Relaxed structures from a DFT study of Cu substituting for Al at the Σ5 (210)[001] symmetric tilt grain boundary in L12 Al3Sc

They can include metastable forms and reference structures, such as a clean host or a free molecule. Learned potentials proposed many of the starting structures, and made any amorphous part.

A slab (Al125CuSc42), relaxed in r2SCAN with the first 24 atoms held:
168
Lattice="12.2598 0 0 0 9.1379 0 0 0 38.92" pbc="T T F"
Al 0.001 6.84 17.536
Al 4.088 6.84 17.536
Al 8.174 6.84 17.536
Al 2.044 8.568 18.208
Al 6.131 8.568 18.208
Al 10.217 8.568 18.208
Sc 0.001 3.914 18.576
Sc 4.088 3.914 18.576
Sc 8.174 3.914 18.576
Al 2.044 6.105 19.265
Al 6.131 6.105 19.265
Al 10.217 6.105 19.265
Al 2.044 1.536 19.653
Al 6.131 1.536 19.653
Al 10.217 1.536 19.653
Sc 0.001 8.483 20.342
Sc 4.088 8.483 20.342
Sc 8.174 8.483 20.342
Al 2.044 3.999 20.71
Al 6.131 3.999 20.71
Al 10.217 3.999 20.71
Al 0.001 2.271 21.382
Al 4.088 2.271 21.382
Al 8.174 2.271 21.382
Al 2.038 7.72 6.491
Al 6.125 7.72 6.491
Al 10.211 7.72 6.491
Sc 4.083 0.464 7.272
Sc 8.169 0.464 7.272
Sc 12.256 0.464 7.272
Al 2.037 5.134 7.479
Al 6.124 5.134 7.479
Al 10.211 5.134 7.479
Al 4.082 6.812 8.111
Al 8.169 6.812 8.111
Al 12.256 6.812 8.111
Al 2.041 2.31 8.267
Al 6.128 2.31 8.267
Al 10.214 2.31 8.267
Al 2.04 8.659 9.119
Al 6.126 8.659 9.119
Al 10.213 8.659 9.119
Sc 4.083 4.13 9.238
Sc 8.169 4.13 9.238
Sc 12.256 4.13 9.238
Al 4.083 1.379 10.037
Al 8.17 1.379 10.037
Al 12.257 1.379 10.037
Al 2.039 5.966 10.127
Al 6.126 5.966 10.127
Al 10.213 5.966 10.127
Al 2.04 3.199 11.014
Al 6.127 3.199 11.014
Al 10.214 3.199 11.014
Sc 4.083 7.79 11.018
Sc 8.17 7.79 11.018
Sc 12.256 7.79 11.018
Al 2.041 0.477 11.905
Al 6.127 0.477 11.906
Al 10.214 0.477 11.905
Al 4.083 5.047 11.952
Al 8.17 5.047 11.952
Al 12.256 5.047 11.951
Sc 4.084 2.3 12.838
Sc 8.171 2.3 12.838
Sc 12.257 2.3 12.838
Al 2.041 6.867 12.858
Al 6.128 6.867 12.858
Al 10.214 6.867 12.858
Al 2.041 4.129 13.799
Al 6.128 4.129 13.799
Al 10.214 4.129 13.798
Al 4.084 8.696 13.765
Al 8.17 8.696 13.765
Al 12.257 8.696 13.765
Al 2.04 1.371 14.644
Al 6.127 1.37 14.644
Al 10.214 1.371 14.644
Sc 4.084 5.965 14.72
Sc 8.171 5.965 14.72
Sc 12.258 5.965 14.72
Al -0.001 3.233 15.618
Al 4.086 3.233 15.619
Al 8.172 3.233 15.618
Al 2.041 7.782 15.586
Al 6.127 7.782 15.586
Al 10.214 7.782 15.586
Sc 0 0.467 16.506
Sc 4.086 0.468 16.507
Sc 8.173 0.468 16.506
Al 2.042 5.037 16.596
Al 6.129 5.037 16.596
Al 10.216 5.037 16.596
Al 2.043 2.37 17.192
Al 6.13 2.37 17.192
Al 10.217 2.37 17.192
Al 2.045 6.94 21.725
Al 6.13 6.94 21.726
Al 10.214 6.94 21.725
Al 2.044 0.469 22.32
Al 6.129 0.469 22.323
Al 10.213 0.469 22.32
Sc 0 5.038 22.409
Sc 4.089 5.038 22.412
Sc 8.171 5.037 22.412
Al 2.043 3.214 23.33
Al 6.127 3.214 23.336
Al 10.211 3.214 23.329
Al 4.087 7.803 23.3
Al 8.171 7.803 23.3
Al 12.258 7.803 23.294
Sc 4.086 1.397 24.2
Sc 8.168 1.398 24.2
Sc 12.257 1.399 24.19
Al 2.043 5.942 24.271
Al 6.127 5.942 24.278
Al 10.21 5.942 24.271
Al 12.257 4.129 25.148
Al 2.043 8.701 25.112
Al 6.127 8.702 25.127
Al 10.211 8.701 25.111
Al 4.086 4.128 25.159
Al 8.168 4.128 25.159
Al 2.042 2.302 26.055
Al 6.126 2.302 26.069
Al 10.212 2.302 26.054
Sc 4.087 6.872 26.081
Sc 8.166 6.871 26.081
Sc 12.257 6.874 26.067
Al 12.255 0.483 26.939
Al 4.085 0.482 26.972
Al 8.166 0.482 26.972
Al 2.041 5.049 27.011
Al 10.212 5.049 27.011
Al 6.127 5.051 27.027
Sc 4.081 3.222 27.918
Sc 8.169 3.222 27.917
Sc 12.255 3.22 27.888
Al 2.047 7.776 27.884
Al 6.127 7.776 27.924
Al 10.206 7.776 27.882
Al 2.016 1.411 28.771
Al 6.125 1.404 28.801
Al 10.234 1.41 28.77
Al 12.256 5.947 28.853
Al 4.084 5.959 28.888
Al 8.166 5.958 28.888
Sc 12.255 8.682 29.616
Sc 4.054 8.725 29.697
Sc 8.196 8.725 29.696
Al 1.998 4.076 29.797
Al 6.126 4.105 29.818
Al 10.255 4.075 29.798
Al 2.025 6.898 30.612
Al 10.227 6.898 30.612
Cu 12.256 2.298 30.73
Al 6.127 6.902 30.674
Al 4.065 2.249 30.859
Al 8.188 2.249 30.859
Al 6.124 0.579 31.431
Al 1.87 0.673 31.368
Al 10.379 0.672 31.367
Sc 4.034 5.044 31.64
Sc 8.22 5.045 31.641
Sc 12.256 5.115 31.63
Al 1.914 3.177 32.358
Al 6.127 3.199 32.427
Al 10.339 3.176 32.358

A slab (Al125CuSc42), relaxed in r2SCAN with the first 24 atoms held:
168
Lattice="12.2598 0 0 0 9.1379 0 0 0 38.92" pbc="T T F"
Al 0.001 6.84 17.536
Al 4.088 6.84 17.536
Al 8.174 6.84 17.536
Al 2.044 8.568 18.208
Al 6.131 8.568 18.208
Al 10.217 8.568 18.208
Sc 0.001 3.914 18.576
Sc 4.088 3.914 18.576
Sc 8.174 3.914 18.576
Al 2.044 6.105 19.265
Al 6.131 6.105 19.265
Al 10.217 6.105 19.265
Al 2.044 1.536 19.653
Al 6.131 1.536 19.653
Al 10.217 1.536 19.653
Sc 0.001 8.483 20.342
Sc 4.088 8.483 20.342
Sc 8.174 8.483 20.342
Al 2.044 3.999 20.71
Al 6.131 3.999 20.71
Al 10.217 3.999 20.71
Al 0.001 2.271 21.382
Al 4.088 2.271 21.382
Al 8.174 2.271 21.382
Al 2.038 7.723 6.492
Al 6.124 7.723 6.492
Al 10.211 7.723 6.492
Sc 4.082 0.466 7.273
Sc 8.169 0.467 7.273
Sc 12.256 0.467 7.273
Al 2.037 5.136 7.479
Al 6.124 5.136 7.479
Al 10.211 5.136 7.479
Al 4.082 6.814 8.111
Al 8.169 6.814 8.111
Al 12.255 6.814 8.111
Al 2.041 2.312 8.267
Al 6.128 2.312 8.267
Al 10.214 2.312 8.267
Al 2.04 8.661 9.12
Al 6.126 8.661 9.119
Al 10.213 8.661 9.119
Sc 4.083 4.133 9.238
Sc 8.169 4.133 9.238
Sc 12.256 4.133 9.238
Al 4.083 1.381 10.037
Al 8.17 1.381 10.037
Al 12.256 1.381 10.037
Al 2.039 5.968 10.127
Al 6.126 5.968 10.127
Al 10.212 5.968 10.127
Al 2.04 3.202 11.014
Al 6.127 3.201 11.014
Al 10.213 3.201 11.014
Sc 4.083 7.791 11.018
Sc 8.17 7.791 11.018
Sc 12.256 7.791 11.018
Al 2.041 0.479 11.906
Al 6.127 0.479 11.906
Al 10.214 0.479 11.906
Al 4.083 5.049 11.952
Al 8.17 5.049 11.951
Al 12.256 5.049 11.952
Sc 4.084 2.301 12.838
Sc 8.171 2.302 12.838
Sc 12.257 2.301 12.838
Al 2.041 6.868 12.859
Al 6.128 6.868 12.859
Al 10.214 6.868 12.859
Al 2.041 4.131 13.798
Al 6.128 4.131 13.799
Al 10.214 4.131 13.799
Al 4.084 8.697 13.765
Al 8.17 8.697 13.765
Al 12.257 8.697 13.765
Al 2.04 1.372 14.645
Al 6.127 1.372 14.644
Al 10.213 1.371 14.645
Sc 4.084 5.966 14.721
Sc 8.171 5.966 14.72
Sc 12.258 5.966 14.721
Al -0.001 3.233 15.619
Al 4.086 3.233 15.619
Al 8.172 3.233 15.618
Al 2.041 7.782 15.587
Al 6.128 7.783 15.586
Al 10.214 7.783 15.586
Sc -0.001 0.468 16.507
Sc 4.087 0.468 16.507
Sc 8.173 0.469 16.507
Al 2.042 5.037 16.596
Al 6.129 5.038 16.596
Al 10.215 5.038 16.596
Al 2.043 2.37 17.192
Al 6.13 2.37 17.192
Al 10.216 2.371 17.192
Al 2.043 6.939 21.727
Al 6.128 6.941 21.725
Al 10.218 6.941 21.725
Al 2.042 0.468 22.321
Al 6.128 0.469 22.32
Al 10.216 0.469 22.321
Sc 0.001 5.036 22.416
Sc 4.085 5.037 22.416
Sc 8.173 5.04 22.405
Al 2.041 3.212 23.332
Al 6.126 3.214 23.33
Al 10.214 3.214 23.331
Al -0.001 7.804 23.298
Al 4.085 7.804 23.298
Al 8.172 7.804 23.297
Sc 0 1.401 24.199
Sc 4.082 1.401 24.199
Sc 8.171 1.399 24.194
Al 2.04 5.94 24.281
Al 6.126 5.944 24.271
Al 10.214 5.943 24.272
Al 8.17 4.131 25.148
Al 2.041 8.699 25.114
Al 6.126 8.702 25.115
Al 10.216 8.702 25.115
Al 0.004 4.13 25.163
Al 4.077 4.131 25.163
Al 2.041 2.305 26.074
Al 6.129 2.303 26.052
Al 10.212 2.303 26.053
Sc 0 6.873 26.074
Sc 4.081 6.873 26.073
Sc 8.17 6.873 26.074
Al 4.082 0.482 26.961
Al 8.169 0.482 26.956
Al 12.258 0.482 26.96
Al 6.124 5.052 27.007
Al 10.217 5.052 27.007
Al 2.041 5.045 27.084
Sc 4.104 3.22 27.898
Sc 8.169 3.227 27.89
Sc 12.235 3.22 27.9
Al 2.041 7.793 27.887
Al 6.121 7.77 27.895
Al 10.22 7.769 27.895
Al 2.039 1.448 28.795
Al 6.129 1.401 28.78
Al 10.209 1.401 28.78
Al 0.02 5.929 28.884
Al 4.059 5.929 28.884
Al 8.169 5.955 28.869
Cu 2.04 4.222 29.684
Sc 0.003 8.704 29.665
Sc 4.076 8.706 29.664
Sc 8.169 8.707 29.665
Al 6.127 4.103 29.786
Al 10.211 4.103 29.786
Al 2.041 6.826 30.595
Al 6.126 6.891 30.627
Al 10.214 6.891 30.626
Al 8.17 2.245 30.791
Al 4.092 2.273 30.776
Al 12.246 2.271 30.777
Al 2.038 0.575 31.391
Al 6.116 0.573 31.423
Al 10.219 0.571 31.423
Sc 8.169 5.043 31.632
Sc 4.118 5.064 31.642
Sc 12.221 5.064 31.641
Al 2.039 3.245 32.205
Al 6.137 3.156 32.412
Al 10.2 3.157 32.412
